Relaxed point defects in BAlO3 (R-3c)

Each is one defect in a periodic cell, named by the atoms that it adds and removes. Nearby atoms may have rearranged, and its site needn't be the most stable one. Unless it was free, the lattice is the bulk crystal's, which may come from another functional.

One interstitial H atom (Al12B12HO36, net moment 1 μB), relaxed in r2SCAN with the lattice free:
61
Lattice="0 7.7411 -0.0001 -6.7039 3.8706 0 -2.2346 -1.2902 9.2084" pbc="T T T"
B -2.222 1.28 1.146
O -3.766 3.949 1.147
B -4.46 5.138 1.146
O -1.361 5.14 1.136
O -3.77 6.334 1.138
O -1.531 7.827 1.138
B -6.685 9.013 1.146
O -3.599 9.017 1.149
O -6 10.208 1.149
O -1.532 2.472 1.154
O -5.836 5.141 1.156
O -5.999 7.82 1.156
Al -2.22 6.434 2.224
Al -4.455 2.564 2.302
Al -6.69 6.434 2.301
B -2.22 3.847 3.445
B -6.685 3.858 3.445
O -2.925 5.035 3.413
B -4.461 7.727 3.446
O -3.08 7.744 3.414
O -7.361 10.394 3.413
O -2.908 2.657 3.455
O -5.309 3.857 3.455
O -0.843 3.855 3.455
O -7.38 5.046 3.455
O -5.143 6.531 3.455
O -5.148 8.919 3.455
H -2.22 6.435 4.355
Al -2.211 1.287 4.626
Al -4.472 5.145 4.625
Al -6.683 8.999 4.626
B -2.221 6.434 5.661
O -1.533 -0.075 5.807
O -3.768 1.369 5.752
O -5.834 2.565 5.752
B -4.455 2.564 5.753
O -3.764 3.756 5.751
O -6.008 5.238 5.761
O -1.497 5.223 5.807
O -8.067 6.442 5.762
B -6.69 6.434 5.766
O -3.631 6.413 5.806
O -5.995 7.623 5.762
Al -6.701 3.852 6.914
Al -2.218 3.865 6.914
Al -4.447 7.715 6.914
O -2.912 0.084 8.072
O -5.31 1.272 8.055
B -2.22 1.275 8.061
O -7.374 2.467 8.071
O -2.91 2.469 8.055
O -5.145 3.949 8.052
O -7.546 5.147 8.071
B -4.457 5.144 8.055
O -3.08 5.141 8.068
O -5.149 6.336 8.068
O -7.377 7.819 8.07
B -6.689 9.013 8.061
Al -4.456 2.56 9.195
Al -6.692 6.437 9.203
Al -8.921 10.306 9.196
